Relaxed surfaces of TbTiSi (P4/nmm)

Miller indices refer to the conventional cell with roughly a = 4.0 Å, c = 7.5 Å. A slab's termination, or an adsorbate's site, needn't be the most stable one. Unless it was free, the lattice is the bulk crystal's, which may come from another functional.

A (001) slab (4 Si, 4 Tb and 4 Ti atoms, net moment 2.3 μB), relaxed in r2SCAN:
12
Lattice="4.0209 0 0 0 4.0209 0 0 0 28.46" pbc="T T F"
Tb 0 2.01 7.779
Si 2.01 0 8.583
Ti 0 0 10.376
Ti 2.01 2.01 10.376
Si 0 2.01 12.192
Tb 2.01 0 13.07
Tb 0 2.01 15.39
Si 2.01 0 16.268
Ti 0 0 18.084
Ti 2.01 2.01 18.084
Si 0 2.01 19.877
Tb 2.01 0 20.681
